Relaxed structures: Im-3m W(110) on I41/amd YPO4(100)

12 cells of W(110) on 2 of YPO4(100), with [001] along [001]; the film is strained by +2.4% and −4.7% in the plane and +1.1% along its normal. The learned potential PET-MAD placed the film on the substrate, for up to three pairs of terminations. DFT then relaxed up to 6 Å on each side of the interface, with the rest of the substrate held and the rest of the film rigid, and the same atoms of each slab alone.

The interface (O96P24W72Y24), relaxed in r2SCAN+rVV10:
216
Lattice="6.0219 0 0 0 13.7222 0 0 0 46.08" pbc="T T F"
O 5.505 0 6.657
O 5.03 3.429 6.657
O 5.505 6.861 6.657
O 5.03 10.29 6.657
P 4.497 0 7.779
O 3.492 1.186 7.768
O 1.023 2.244 7.768
P 0.017 3.431 7.778
O 1.021 4.618 7.764
O 3.493 5.674 7.766
P 4.497 6.861 7.779
O 3.492 8.048 7.768
O 1.023 9.105 7.768
P 0.017 10.291 7.778
O 1.021 11.479 7.764
O 3.493 12.535 7.766
Y 1.41 0 7.899
Y 3.103 3.431 7.901
Y 1.41 6.861 7.899
Y 3.103 10.292 7.901
O 5.389 -0.001 9.067
O 5.149 3.432 9.067
O 5.389 6.86 9.067
O 5.149 10.293 9.067
O 2.481 3.433 10.085
O 2.033 6.859 10.085
O 2.481 10.294 10.085
O 2.033 13.721 10.085
P 3.001 0 11.285
Y 6.004 0.001 11.281
O 3.956 1.206 11.286
O 0.559 2.226 11.287
P 1.514 3.431 11.286
Y 4.534 3.432 11.28
O 0.558 4.636 11.289
O 3.958 5.656 11.288
P 3.001 6.861 11.285
Y 6.004 6.862 11.281
O 3.956 8.067 11.286
O 0.559 9.087 11.287
P 1.514 10.292 11.286
Y 4.534 10.293 11.28
O 0.558 11.497 11.289
O 3.958 12.517 11.288
O 2.054 0 12.495
O 2.462 3.431 12.495
O 2.054 6.861 12.495
O 2.462 10.292 12.495
O 5.473 0 13.519
O 5.065 3.431 13.519
O 5.473 6.861 13.519
O 5.065 10.292 13.519
Y 1.505 0 14.722
P 4.516 0 14.722
O 3.56 1.204 14.722
O 0.956 2.227 14.722
P 0 3.431 14.722
Y 3.011 3.431 14.722
O 0.956 4.634 14.722
O 3.56 5.658 14.722
Y 1.505 6.861 14.722
P 4.516 6.861 14.722
O 3.56 8.065 14.722
O 0.956 9.088 14.722
P 0 10.292 14.722
Y 3.011 10.292 14.722
O 0.956 11.495 14.722
O 3.56 12.519 14.722
O 5.473 0 15.926
O 5.065 3.431 15.926
O 5.473 6.861 15.926
O 5.065 10.292 15.926
O 2.054 0 16.95
O 2.462 3.431 16.95
O 2.054 6.861 16.95
O 2.462 10.292 16.95
Y 0 0 18.153
P 3.011 0 18.153
O 3.967 1.204 18.153
O 0.549 2.227 18.153
P 1.505 3.431 18.153
Y 4.516 3.431 18.153
O 0.549 4.634 18.153
O 3.967 5.658 18.153
Y 0 6.861 18.153
P 3.011 6.861 18.153
O 3.967 8.065 18.153
O 0.549 9.088 18.153
P 1.505 10.292 18.153
Y 4.516 10.292 18.153
O 0.549 11.495 18.153
O 3.967 12.519 18.153
O 2.054 0 19.356
O 2.462 3.431 19.356
O 2.054 6.861 19.356
O 2.462 10.292 19.356
O 5.473 0 20.38
O 5.065 3.431 20.38
O 5.473 6.861 20.38
O 5.065 10.292 20.38
Y 1.503 0 21.569
P 4.535 0 21.604
O 3.568 1.203 21.605
O 0.957 2.235 21.609
Y 3.012 3.431 21.589
P 6.012 3.436 21.6
O 0.956 4.637 21.593
O 3.547 5.657 21.574
Y 1.488 6.861 21.56
P 4.506 6.861 21.583
O 3.547 8.065 21.574
O 0.956 9.085 21.594
Y 3.012 10.291 21.589
P 6.012 10.286 21.6
O 0.958 11.487 21.609
O 3.568 12.519 21.605
O 5.518 0 22.788
O 5.048 3.456 22.803
O 5.454 6.861 22.797
O 5.049 10.267 22.803
O 2.068 -0.001 23.788
O 2.004 6.861 23.764
O 2.467 3.499 23.852
O 2.468 10.224 23.852
O 4.082 1.21 24.831
O 4.082 12.512 24.832
P 3.146 0 24.875
O 0.53 2.224 24.919
P 2.973 6.861 24.948
O 0.531 11.499 24.921
P 1.456 3.435 25.003
O 3.924 5.657 24.985
Y 5.982 6.861 25.046
O 3.924 8.065 24.984
P 1.458 10.287 25.003
Y 0.101 0 25.095
Y 4.479 3.42 25.09
O 0.486 4.629 25.055
O 0.486 9.094 25.055
Y 4.479 10.303 25.09
O 1.966 6.862 26.12
O 2.316 0.001 26.172
O 2.363 3.35 26.268
O 2.365 10.37 26.268
W 3.065 0.004 28.203
W 1.595 6.865 28.198
W 1.563 2.298 28.287
W 3.084 4.55 28.295
W 3.083 9.18 28.293
W 1.562 11.431 28.289
W 0.04 0.004 28.436
W 4.622 2.256 28.385
W 0.035 4.596 28.353
W 4.593 6.865 28.377
W 0.034 9.133 28.354
W 4.622 11.474 28.385
W 1.585 0.004 30.535
W 0.068 2.291 30.54
W 3.073 2.279 30.509
W 1.576 4.587 30.497
W 4.586 4.578 30.515
W 0.063 6.865 30.53
W 3.068 6.865 30.515
W 1.576 9.142 30.497
W 4.586 9.152 30.516
W 0.068 11.439 30.54
W 3.073 11.451 30.509
W 4.584 0.004 30.57
W 0.065 0.004 32.794
W 3.074 0.004 32.796
W 1.574 2.296 32.784
W 4.583 2.297 32.79
W 0.067 4.578 32.782
W 3.077 4.578 32.78
W 1.575 6.865 32.78
W 4.585 6.865 32.779
W 0.067 9.152 32.782
W 3.077 9.152 32.78
W 1.574 11.434 32.784
W 4.583 11.432 32.79
W 1.573 0.004 35.036
W 4.584 0.004 35.036
W 0.068 2.291 35.036
W 3.079 2.291 35.036
W 1.573 4.578 35.036
W 4.584 4.578 35.036
W 0.068 6.865 35.036
W 3.079 6.865 35.036
W 1.573 9.152 35.036
W 4.584 9.152 35.036
W 0.068 11.439 35.036
W 3.079 11.439 35.036
W 0.071 0.001 37.285
W 3.082 0.001 37.285
W 1.576 2.288 37.285
W 4.587 2.288 37.285
W 0.071 4.575 37.285
W 3.082 4.575 37.285
W 1.576 6.862 37.285
W 4.587 6.862 37.285
W 0.071 9.149 37.285
W 3.082 9.149 37.285
W 1.576 11.437 37.285
W 4.587 11.437 37.285
W 1.58 0 39.473
W 4.591 0 39.473
W 0.075 2.288 39.473
W 3.086 2.288 39.473
W 1.58 4.574 39.473
W 4.591 4.574 39.473
W 0.075 6.862 39.473
W 3.086 6.862 39.473
W 1.58 9.149 39.473
W 4.591 9.149 39.473
W 0.075 11.436 39.473
W 3.086 11.436 39.473

The strained slab of Im-3m W(110) alone (W72), relaxed in r2SCAN+rVV10:
72
Lattice="6.0219 0 0 0 13.7222 0 0 0 25.6" pbc="T T F"
W 0.064 0.005 7.245
W 3.075 0.005 7.245
W 1.569 2.292 7.245
W 4.58 2.292 7.245
W 0.064 4.579 7.245
W 3.075 4.579 7.245
W 1.569 6.866 7.245
W 4.58 6.866 7.245
W 0.064 9.153 7.245
W 3.075 9.153 7.245
W 1.569 11.44 7.245
W 4.58 11.44 7.245
W 1.568 0.006 9.42
W 4.579 0.005 9.42
W 0.062 2.293 9.42
W 3.074 2.292 9.42
W 1.568 4.58 9.42
W 4.579 4.58 9.42
W 0.063 6.867 9.42
W 3.073 6.867 9.42
W 1.568 9.154 9.42
W 4.579 9.154 9.42
W 0.062 11.441 9.42
W 3.074 11.441 9.42
W 0.062 0.006 11.684
W 3.073 0.006 11.684
W 1.567 2.293 11.684
W 4.578 2.293 11.684
W 0.062 4.58 11.684
W 3.073 4.58 11.684
W 1.567 6.867 11.684
W 4.578 6.867 11.684
W 0.062 9.154 11.684
W 3.073 9.154 11.684
W 1.567 11.441 11.684
W 4.578 11.441 11.684
W 1.567 0.007 13.934
W 4.578 0.007 13.934
W 0.061 2.294 13.934
W 3.072 2.294 13.934
W 1.567 4.581 13.934
W 4.578 4.581 13.934
W 0.061 6.868 13.934
W 3.072 6.868 13.934
W 1.567 9.155 13.934
W 4.578 9.155 13.934
W 0.061 11.442 13.934
W 3.072 11.442 13.934
W 0.064 0.005 16.182
W 3.075 0.005 16.182
W 1.57 2.292 16.182
W 4.581 2.292 16.182
W 0.064 4.579 16.182
W 3.075 4.579 16.182
W 1.57 6.866 16.182
W 4.581 6.866 16.182
W 0.064 9.153 16.182
W 3.075 9.153 16.182
W 1.57 11.44 16.182
W 4.581 11.44 16.182
W 1.574 0.004 18.37
W 4.585 0.004 18.37
W 0.069 2.291 18.37
W 3.079 2.291 18.37
W 1.574 4.578 18.37
W 4.585 4.578 18.37
W 0.069 6.865 18.37
W 3.079 6.865 18.37
W 1.574 9.152 18.37
W 4.585 9.152 18.37
W 0.069 11.439 18.37
W 3.079 11.439 18.37
